Relaxed structures: Fm-3m HfN(100) on I-42d CuBSe2(101)

12 cells of HfN(100) on 4 of CuBSe2(101), with [01-1] along [11-1]; the film is strained by −0.7% and −4.5% in the plane and +0.9% along its normal. The learned potential PET-MAD placed the film on the substrate, for up to three pairs of terminations. DFT then relaxed up to 6 Å on each side of the interface, with the rest of the substrate held and the rest of the film rigid, and the same atoms of each slab alone.

The interface (32 B, 32 Cu, 72 Hf, 72 N and 64 Se atoms), relaxed in r2SCAN+rVV10:
272
Lattice="-2.6367 5.4954 0 -18.4566 -5.4954 0 0 0 44.8" pbc="T T F"
Se -17.174 0.525 6.87
Se -11.901 0.525 6.87
Se -6.628 0.525 6.87
Se -1.355 0.525 6.87
Se -20.003 -1.684 7.568
Se -14.73 -1.684 7.568
Se -9.457 -1.684 7.568
Se -6.82 3.812 7.568
B -15.53 -3.503 7.754
B -12.894 1.992 7.754
B -7.62 1.992 7.754
B -2.347 1.992 7.754
B -15.828 -0.084 8.288
B -10.555 -0.084 8.288
B -5.281 -0.084 8.288
B -2.644 5.412 8.288
Se -17.219 -3.863 8.684
Se -14.583 1.632 8.684
Se -9.309 1.632 8.684
Se -4.036 1.632 8.684
Cu -18.515 -2.024 9.416
Cu -13.241 -2.025 9.416
Cu -7.968 -2.025 9.416
Cu -5.331 3.471 9.416
Se -16.889 -0.426 10.042
Se -11.615 -0.426 10.042
Se -6.342 -0.426 10.042
Se -3.705 5.069 10.042
Cu -15.816 -4.206 10.575
Cu -13.18 1.29 10.575
Cu -7.906 1.29 10.575
Cu -2.633 1.29 10.575
Se -19.777 -2.399 11.391
Se -14.504 -2.399 11.391
Se -9.231 -2.399 11.391
Se -6.594 3.096 11.391
B -15.822 -0.838 11.767
B -10.549 -0.838 11.767
B -5.276 -0.838 11.767
B -2.639 4.658 11.767
Se -17.381 -4.635 12.335
Se -14.745 0.86 12.335
Se -9.472 0.86 12.335
Se -4.198 0.86 12.335
B -18.457 -2.945 12.913
B -13.183 -2.945 12.913
B -10.547 2.55 12.913
B -5.273 2.55 12.913
Se -17.138 -1.372 13.278
Se -11.865 -1.372 13.278
Se -6.592 -1.372 13.278
Se -3.955 4.124 13.278
Cu -18.457 0.435 14.07
Cu -13.183 0.435 14.07
Cu -7.91 0.435 14.07
Cu -2.637 0.435 14.07
Se -14.258 -3.37 14.648
Se -11.622 2.125 14.648
Se -6.348 2.125 14.648
Se -1.075 2.125 14.648
Cu -15.82 -1.68 15.226
Cu -10.547 -1.68 15.226
Cu -7.91 3.815 15.226
Cu -2.637 3.815 15.226
Se -19.775 0.127 16.018
Se -14.502 0.127 16.018
Se -9.228 0.127 16.018
Se -3.955 0.127 16.018
B -18.457 -3.795 16.383
B -13.183 -3.795 16.383
B -10.547 1.7 16.383
B -5.273 1.7 16.383
Se -17.381 -2.105 16.961
Se -12.108 -2.105 16.961
Se -9.472 3.39 16.961
Se -4.198 3.39 16.961
B -18.457 -0.415 17.54
B -13.183 -0.415 17.54
B -7.91 -0.415 17.54
B -2.637 -0.415 17.54
Se -17.138 1.159 17.905
Se -11.865 1.159 17.905
Se -6.592 1.158 17.905
Se -1.318 1.159 17.905
Cu -15.82 -2.53 18.696
Cu -10.547 -2.53 18.696
Cu -7.91 2.965 18.696
Cu -2.637 2.965 18.696
Se -14.253 -0.86 19.297
Se -8.982 -0.863 19.285
Se -19.572 -0.825 19.28
Se -3.698 -0.841 19.26
Cu -5.238 0.851 19.827
Cu -18.531 -4.667 19.889
Cu -15.843 0.804 19.86
Cu -10.584 0.786 19.874
Se -11.869 -2.877 20.615
Se -17.225 -2.823 20.558
Se -9.236 2.595 20.587
Se -3.935 2.673 20.623
B -13.189 -1.335 21.043
B -7.873 -1.302 21.005
B -18.51 -1.248 21.025
B -5.286 4.223 21.012
Se -17.424 0.421 21.569
Se -12.11 0.354 21.628
Se -6.766 0.369 21.55
Se -1.57 0.417 21.683
B -15.942 -3.384 22.033
B -13.243 2.042 22.141
B -7.881 2.031 22.062
B -2.706 2.108 22.205
Se -14.621 -1.835 22.525
Se -6.678 3.731 22.464
Se -9.205 -1.911 22.595
Se -19.798 -1.775 22.653
Cu -10.328 0.077 23.1
Cu -16.257 -0.154 23.69
Cu -5.59 -0.069 23.686
Se -16.809 -3.791 23.842
Cu -0.124 0.041 23.797
Se -14.266 1.398 23.777
Se -3.932 1.688 23.807
Se -8.772 1.634 23.867
Cu -4.71 4.182 23.899
Cu -7.209 -1.724 23.982
Cu -13.627 -2.971 24.352
Cu -17.97 -1.709 24.374
Hf -3.076 0.351 26.027
Hf -15.899 -2.349 26.191
Hf -5.958 -0.967 26.324
Hf -17.19 0.362 26.279
Hf -4.413 3.119 26.339
Hf -18.74 -3.773 26.447
N -13.801 -3.037 26.359
N -10.894 -1.649 26.44
Hf -20.087 -0.981 26.408
Hf -7.307 1.739 26.361
Hf -14.284 1.788 26.44
N -6.524 3.812 26.437
Hf -8.807 -2.343 26.502
N -18.009 -1.702 26.466
Hf -12.996 -0.946 26.494
N -15.08 -0.297 26.534
N -8.06 -0.288 26.543
Hf -10.132 0.4 26.505
N -12.203 1.091 26.47
N -5.178 1.073 26.539
N -2.339 2.426 26.486
N -16.643 -4.441 26.577
N -9.369 2.465 26.595
N -1.069 -0.3 26.678
N -15.873 -2.364 28.544
N -18.726 -3.735 28.62
N -8.816 -2.348 28.632
N -20.042 -0.999 28.59
N -13.014 -0.994 28.61
N -5.954 -0.979 28.636
N -17.191 0.381 28.579
N -10.142 0.391 28.635
N -3.12 0.379 28.643
N -14.338 1.764 28.632
N -7.269 1.772 28.591
N -4.439 3.128 28.621
Hf -13.813 -3.063 28.742
Hf -15.12 -0.307 28.75
Hf -5.186 1.065 28.748
Hf -6.51 3.833 28.742
Hf -16.629 -4.423 28.771
Hf -17.948 -1.67 28.754
Hf -10.917 -1.672 28.781
Hf -8.027 -0.284 28.785
Hf -1.046 -0.305 28.793
Hf -12.238 1.081 28.785
Hf -2.365 2.425 28.772
Hf -9.35 2.469 28.794
Hf -8.828 -2.361 30.949
Hf -13.012 -0.988 30.928
Hf -17.184 0.38 30.946
Hf -10.146 0.389 30.949
Hf -14.33 1.755 30.934
Hf -18.72 -3.74 30.956
N -13.774 -3.048 31.045
Hf -15.87 -2.364 30.955
Hf -20.04 -0.988 30.957
Hf -5.969 -0.982 30.972
Hf -3.118 0.387 30.992
Hf -7.287 1.762 30.957
Hf -4.433 3.132 30.965
N -16.631 -4.422 31.072
N -17.953 -1.679 31.05
N -10.922 -1.677 31.07
N -15.098 -0.303 31.06
N -8.059 -0.3 31.076
N -1.039 -0.305 31.091
N -12.241 1.072 31.077
N -5.198 1.075 31.052
N -9.376 2.45 31.082
N -2.35 2.443 31.068
N -6.52 3.824 31.051
Hf -16.632 -4.423 33.28
N -18.719 -3.736 33.28
Hf -13.775 -3.049 33.28
N -15.863 -2.362 33.28
N -8.831 -2.362 33.28
Hf -17.95 -1.675 33.28
Hf -10.919 -1.675 33.28
N -20.037 -0.988 33.28
N -13.006 -0.988 33.28
N -5.975 -0.988 33.28
Hf -15.094 -0.301 33.28
Hf -8.062 -0.301 33.28
Hf -1.031 -0.301 33.28
N -17.181 0.386 33.28
N -10.15 0.386 33.28
N -3.119 0.386 33.28
Hf -12.237 1.073 33.28
Hf -5.206 1.073 33.28
N -14.324 1.759 33.28
N -7.293 1.759 33.28
Hf -9.381 2.446 33.28
Hf -2.35 2.446 33.28
N -4.437 3.133 33.28
Hf -6.524 3.82 33.28
N -16.63 -4.423 35.56
Hf -18.718 -3.737 35.551
N -13.773 -3.05 35.56
Hf -15.862 -2.363 35.551
Hf -8.831 -2.363 35.551
N -17.948 -1.676 35.56
N -10.917 -1.676 35.56
Hf -20.037 -0.989 35.551
Hf -13.005 -0.989 35.551
Hf -5.974 -0.989 35.551
N -15.091 -0.302 35.56
N -8.06 -0.302 35.56
N -1.029 -0.302 35.56
Hf -17.18 0.385 35.551
Hf -10.149 0.385 35.551
Hf -3.118 0.385 35.551
N -12.235 1.072 35.56
N -5.204 1.072 35.56
Hf -14.324 1.759 35.551
Hf -7.293 1.759 35.551
N -9.379 2.446 35.56
N -2.348 2.446 35.56
Hf -4.436 3.133 35.551
N -6.522 3.82 35.56
Hf -16.628 -4.422 37.727
Hf -13.771 -3.048 37.727
Hf -17.946 -1.674 37.727
Hf -10.915 -1.674 37.727
Hf -15.09 -0.301 37.727
Hf -8.059 -0.301 37.727
Hf -1.027 -0.301 37.727
Hf -12.233 1.073 37.727
Hf -5.202 1.073 37.727
Hf -9.377 2.447 37.727
Hf -2.346 2.447 37.727
Hf -6.52 3.821 37.727
N -18.714 -3.735 37.956
N -15.858 -2.361 37.956
N -8.827 -2.361 37.956
N -20.033 -0.987 37.956
N -13.002 -0.987 37.956
N -5.97 -0.987 37.956
N -17.176 0.387 37.956
N -10.145 0.387 37.956
N -3.114 0.387 37.956
N -14.32 1.761 37.956
N -7.289 1.761 37.956
N -4.432 3.135 37.956

The strained slab of Fm-3m HfN(100) alone (72 Hf and 72 N atoms), relaxed in r2SCAN+rVV10:
144
Lattice="-2.6367 5.4954 0 -18.4566 -5.4954 0 0 0 25.6" pbc="T T F"
N -16.631 -4.435 7.025
N -13.775 -3.061 7.025
N -17.95 -1.687 7.025
N -10.919 -1.687 7.025
N -15.093 -0.314 7.025
N -8.062 -0.314 7.025
N -12.237 1.06 7.025
N -5.206 1.06 7.025
N -9.381 2.434 7.025
N -2.349 2.434 7.025
N -6.524 3.808 7.025
N -3.668 5.182 7.025
Hf -18.719 -3.748 7.221
Hf -15.862 -2.374 7.221
Hf -8.831 -2.374 7.221
Hf -20.037 -1 7.221
Hf -13.006 -1 7.221
Hf -5.975 -1 7.221
Hf -17.181 0.373 7.221
Hf -10.15 0.373 7.221
Hf -3.119 0.373 7.221
Hf -14.324 1.747 7.221
Hf -7.293 1.747 7.221
Hf -4.437 3.121 7.221
N -18.719 -3.748 9.335
N -15.862 -2.374 9.335
N -8.831 -2.374 9.335
N -20.037 -1 9.335
N -13.006 -1 9.335
N -5.975 -1 9.335
N -17.181 0.373 9.335
N -10.149 0.373 9.335
N -3.118 0.373 9.335
N -14.324 1.747 9.335
N -7.293 1.747 9.335
N -4.437 3.121 9.335
Hf -16.631 -4.435 9.436
Hf -13.775 -3.061 9.436
Hf -17.95 -1.687 9.436
Hf -10.918 -1.687 9.436
Hf -15.093 -0.313 9.436
Hf -8.062 -0.313 9.436
Hf -12.237 1.06 9.436
Hf -5.206 1.06 9.436
Hf -9.38 2.434 9.436
Hf -2.349 2.434 9.436
Hf -6.524 3.808 9.436
Hf -3.668 5.182 9.436
Hf -18.719 -3.748 11.596
Hf -15.862 -2.374 11.596
Hf -8.831 -2.374 11.595
Hf -20.037 -1 11.596
Hf -13.006 -1 11.595
Hf -5.975 -1 11.596
Hf -17.18 0.374 11.596
Hf -10.149 0.373 11.595
Hf -3.118 0.373 11.596
Hf -14.324 1.747 11.595
Hf -7.293 1.747 11.595
Hf -4.437 3.121 11.596
N -16.631 -4.435 11.723
N -13.775 -3.061 11.723
N -17.95 -1.687 11.723
N -10.918 -1.687 11.723
N -15.093 -0.314 11.723
N -8.062 -0.313 11.723
N -12.237 1.06 11.723
N -5.206 1.06 11.723
N -9.38 2.434 11.723
N -2.349 2.434 11.723
N -6.524 3.808 11.723
N -3.668 5.182 11.723
Hf -16.631 -4.435 13.934
N -18.718 -3.748 13.934
Hf -13.775 -3.061 13.934
N -15.862 -2.374 13.934
N -8.831 -2.374 13.934
Hf -17.949 -1.687 13.934
Hf -10.918 -1.687 13.934
N -20.037 -1 13.934
N -13.006 -1 13.934
N -5.975 -1 13.934
Hf -15.093 -0.313 13.934
Hf -8.062 -0.313 13.934
N -17.18 0.374 13.934
N -10.149 0.374 13.934
N -3.118 0.374 13.934
Hf -12.237 1.06 13.934
Hf -5.206 1.06 13.934
N -14.324 1.747 13.934
N -7.293 1.747 13.934
Hf -9.38 2.434 13.934
Hf -2.349 2.434 13.934
N -4.436 3.121 13.934
Hf -6.524 3.808 13.934
Hf -3.667 5.182 13.934
N -16.629 -4.435 16.214
Hf -18.718 -3.749 16.204
N -13.773 -3.062 16.214
Hf -15.861 -2.375 16.204
Hf -8.83 -2.375 16.204
N -17.947 -1.688 16.214
N -10.916 -1.688 16.214
Hf -20.036 -1.001 16.204
Hf -13.005 -1.001 16.204
Hf -5.974 -1.001 16.204
N -15.091 -0.314 16.214
N -8.06 -0.314 16.214
Hf -17.18 0.373 16.204
Hf -10.149 0.373 16.204
Hf -3.118 0.373 16.204
N -12.235 1.06 16.214
N -5.204 1.06 16.214
Hf -14.323 1.746 16.204
Hf -7.292 1.746 16.204
N -9.378 2.434 16.214
N -2.347 2.434 16.214
Hf -4.436 3.12 16.204
N -6.522 3.808 16.214
N -3.665 5.182 16.214
Hf -16.627 -4.434 18.381
Hf -13.771 -3.06 18.381
Hf -17.945 -1.687 18.381
Hf -10.914 -1.687 18.381
Hf -15.089 -0.313 18.381
Hf -8.058 -0.313 18.381
Hf -12.233 1.061 18.381
Hf -5.202 1.061 18.381
Hf -9.376 2.435 18.381
Hf -2.345 2.435 18.381
Hf -6.52 3.809 18.381
Hf -3.663 5.183 18.381
N -18.714 -3.747 18.61
N -15.857 -2.373 18.61
N -8.826 -2.373 18.61
N -20.032 -0.999 18.61
N -13.001 -0.999 18.61
N -5.97 -0.999 18.61
N -17.176 0.375 18.61
N -10.145 0.375 18.61
N -3.114 0.375 18.61
N -14.319 1.749 18.61
N -7.288 1.749 18.61
N -4.432 3.123 18.61

The interface (32 B, 32 Cu, 72 Hf, 72 N and 64 Se atoms), relaxed in r2SCAN+rVV10:
272
Lattice="-2.6367 5.4954 0 -18.4566 -5.4954 0 0 0 44.8" pbc="T T F"
Se -16.498 -2.84 6.85
Se -11.224 -2.84 6.85
Se -8.588 2.655 6.85
Se -3.314 2.655 6.85
Cu -18.374 -3.973 7.12
Cu -15.737 1.523 7.12
Cu -10.464 1.523 7.12
Cu -5.19 1.523 7.12
Cu -18.206 -1.572 7.902
Cu -12.933 -1.572 7.902
Cu -7.66 -1.572 7.902
Cu -5.023 3.924 7.902
Se -17.213 0.511 8.452
Se -11.939 0.511 8.452
Se -6.666 0.511 8.452
Se -1.393 0.511 8.452
B -15.88 -3.339 8.751
B -13.243 2.156 8.751
B -7.97 2.156 8.751
B -2.696 2.156 8.751
Se -20.021 -1.675 9.379
Se -14.748 -1.675 9.379
Se -9.474 -1.675 9.379
Se -6.838 3.82 9.379
B -18.454 -5.471 9.949
B -15.817 0.025 9.949
B -10.544 0.025 9.949
B -5.271 0.025 9.949
Se -17.153 -3.896 10.316
Se -14.517 1.599 10.316
Se -9.243 1.599 10.316
Se -3.97 1.599 10.316
Cu -18.459 -2.085 11.105
Cu -13.186 -2.085 11.105
Cu -7.912 -2.085 11.105
Cu -5.276 3.41 11.105
Se -16.895 -0.406 11.68
Se -11.621 -0.406 11.68
Se -6.348 -0.406 11.68
Se -3.711 5.089 11.68
Cu -15.82 -4.21 12.255
Cu -13.183 1.285 12.255
Cu -7.91 1.285 12.255
Cu -2.637 1.285 12.255
Se -19.775 -2.403 13.047
Se -14.502 -2.403 13.047
Se -9.228 -2.403 13.047
Se -6.592 3.092 13.047
B -15.82 -0.83 13.412
B -10.547 -0.83 13.412
B -5.273 -0.83 13.412
B -2.637 4.666 13.412
Se -17.381 -4.635 13.99
Se -14.745 0.86 13.99
Se -9.472 0.86 13.99
Se -4.198 0.86 13.99
B -18.457 -2.945 14.568
B -13.183 -2.945 14.568
B -10.547 2.55 14.568
B -5.273 2.55 14.568
Se -17.138 -1.372 14.933
Se -11.865 -1.372 14.933
Se -6.592 -1.372 14.933
Se -3.955 4.124 14.933
Cu -18.457 0.435 15.725
Cu -13.183 0.435 15.725
Cu -7.91 0.435 15.725
Cu -2.637 0.435 15.725
Se -14.258 -3.37 16.303
Se -11.622 2.125 16.303
Se -6.348 2.125 16.303
Se -1.075 2.125 16.303
Cu -15.82 -1.68 16.882
Cu -10.547 -1.68 16.882
Cu -7.91 3.815 16.882
Cu -2.637 3.815 16.882
Se -19.775 0.127 17.673
Se -14.502 0.127 17.673
Se -9.228 0.127 17.673
Se -3.955 0.127 17.673
B -18.457 -3.795 18.038
B -13.183 -3.795 18.038
B -10.547 1.7 18.038
B -5.273 1.7 18.038
Se -17.381 -2.105 18.617
Se -12.108 -2.105 18.617
Se -9.472 3.39 18.617
Se -4.198 3.39 18.617
B -18.472 -0.4 19.183
B -13.182 -0.406 19.165
B -7.908 -0.413 19.178
B -2.665 -0.43 19.198
Se -11.881 1.141 19.576
Se -17.135 1.154 19.558
Se -6.573 1.152 19.555
Se -1.371 1.152 19.573
Cu -10.525 -2.505 20.348
Cu -7.892 2.937 20.319
Cu -2.683 2.974 20.397
Cu -15.804 -2.587 20.525
Se -19.587 -0.772 20.891
Se -14.241 -0.778 20.895
Se -8.948 -0.823 20.89
Se -3.765 -0.845 20.92
Cu -5.303 0.848 21.546
Cu -15.783 0.922 21.518
Cu -10.743 0.691 21.605
Cu -0.315 0.66 21.637
Se -17.438 -2.951 22.147
Se -9.313 2.464 22.112
Se -11.873 -2.751 22.295
Se -3.998 2.682 22.358
B -7.777 -1.349 22.534
B -18.45 -1.155 22.536
B -13.168 -1.179 22.653
B -5.428 4.145 22.696
B -15.63 -3.24 22.798
Se -6.785 0.307 23.287
Se -17.396 0.496 23.253
Se -1.804 0.315 23.506
Se -12.223 0.44 23.531
Se -14.825 -1.731 23.78
B -8.237 1.805 23.77
B -10.681 -3.157 23.93
Se -9.188 -1.658 23.953
B -2.8 2.29 23.997
Se -6.948 3.509 24.008
Se -19.618 -1.817 24.08
Hf -9.451 1.076 25.922
Hf -2.539 1.071 26.24
Hf -11.11 -3.098 26.342
Hf -5.389 -0.358 26.391
Hf -3.837 3.761 26.423
N -16.053 -3.78 26.46
Hf -18.142 -3.069 26.516
N -13.143 -2.398 26.521
Hf -15.247 -1.72 26.511
Hf -8.258 -1.725 26.522
N -17.345 -1.027 26.519
Hf -19.452 -0.344 26.509
Hf -12.364 -0.313 26.463
N -14.488 0.354 26.483
N -7.513 0.354 26.541
N -0.438 0.353 26.507
Hf -16.593 1.023 26.504
N -11.577 1.711 26.533
N -4.65 1.691 26.51
Hf -6.705 2.409 26.47
N -8.83 3.063 26.535
N -10.325 -0.986 26.569
N -5.898 4.514 26.593
N -1.772 3.079 26.695
N -5.396 -0.347 28.584
N -16.579 1.038 28.642
N -2.535 1.032 28.641
N -3.86 3.774 28.621
N -18.129 -3.094 28.66
N -11.071 -3.083 28.669
N -15.254 -1.71 28.678
N -8.24 -1.713 28.707
N -19.454 -0.337 28.665
N -12.404 -0.333 28.653
N -9.557 1.033 28.733
N -6.703 2.41 28.654
Hf -16.041 -3.776 28.807
Hf -13.145 -2.398 28.799
Hf -17.354 -1.026 28.81
Hf -10.322 -1.012 28.793
Hf -0.464 0.344 28.807
Hf -14.48 0.365 28.795
Hf -7.491 0.355 28.8
Hf -11.621 1.716 28.788
Hf -4.619 1.701 28.793
Hf -8.799 3.076 28.796
Hf -1.779 3.079 28.836
Hf -5.932 4.488 28.797
Hf -18.135 -3.09 30.981
Hf -11.09 -3.087 31.002
Hf -15.266 -1.713 30.969
Hf -8.239 -1.712 30.988
Hf -19.448 -0.344 30.982
Hf -12.405 -0.335 30.982
Hf -5.381 -0.339 30.973
Hf -16.584 1.035 30.963
Hf -9.551 1.036 31.042
Hf -2.534 1.033 31.009
Hf -6.703 2.41 30.972
Hf -3.849 3.779 30.989
N -16.036 -3.774 31.103
N -13.181 -2.398 31.101
N -17.357 -1.028 31.108
N -10.319 -1.022 31.097
N -14.495 0.346 31.098
N -7.473 0.348 31.098
N -0.444 0.346 31.106
N -11.638 1.723 31.09
N -4.617 1.723 31.101
N -8.79 3.092 31.096
N -1.762 3.092 31.122
N -5.936 4.464 31.102
Hf -16.038 -3.774 33.315
N -18.126 -3.087 33.315
N -11.095 -3.087 33.315
Hf -13.182 -2.401 33.315
N -15.269 -1.714 33.315
N -8.238 -1.714 33.315
Hf -17.357 -1.027 33.315
Hf -10.325 -1.027 33.315
N -19.444 -0.34 33.315
N -12.413 -0.34 33.315
N -5.382 -0.34 33.315
Hf -14.5 0.347 33.315
Hf -7.469 0.347 33.315
Hf -0.438 0.347 33.315
N -16.588 1.034 33.315
N -9.556 1.034 33.315
N -2.525 1.034 33.315
Hf -11.644 1.721 33.315
Hf -4.613 1.721 33.315
N -6.7 2.408 33.315
Hf -8.787 3.095 33.315
Hf -1.756 3.095 33.315
N -3.844 3.782 33.315
Hf -5.931 4.469 33.315
N -16.036 -3.775 35.596
Hf -18.125 -3.088 35.586
Hf -11.094 -3.088 35.586
N -13.18 -2.401 35.596
Hf -15.269 -1.714 35.586
Hf -8.238 -1.714 35.586
N -17.355 -1.027 35.596
N -10.323 -1.027 35.596
Hf -19.443 -0.341 35.586
Hf -12.412 -0.341 35.586
Hf -5.381 -0.341 35.586
N -14.498 0.347 35.596
N -7.467 0.347 35.596
N -0.436 0.347 35.596
Hf -16.587 1.033 35.586
Hf -9.556 1.033 35.586
Hf -2.525 1.033 35.586
N -11.642 1.72 35.596
N -4.611 1.72 35.596
Hf -6.699 2.407 35.586
N -8.785 3.094 35.596
N -1.754 3.094 35.596
Hf -3.843 3.781 35.586
N -5.929 4.468 35.596
Hf -16.034 -3.774 37.763
Hf -13.178 -2.4 37.763
Hf -17.353 -1.026 37.763
Hf -10.322 -1.026 37.763
Hf -14.496 0.348 37.763
Hf -7.465 0.348 37.763
Hf -0.434 0.348 37.763
Hf -11.64 1.722 37.763
Hf -4.609 1.722 37.763
Hf -8.784 3.096 37.763
Hf -1.752 3.096 37.763
Hf -5.927 4.469 37.763
N -18.121 -3.086 37.991
N -11.09 -3.086 37.991
N -15.264 -1.712 37.991
N -8.233 -1.712 37.991
N -19.439 -0.338 37.991
N -12.408 -0.338 37.991
N -5.377 -0.338 37.991
N -16.583 1.035 37.991
N -9.552 1.036 37.991
N -2.521 1.035 37.991
N -6.695 2.409 37.991
N -3.839 3.783 37.991
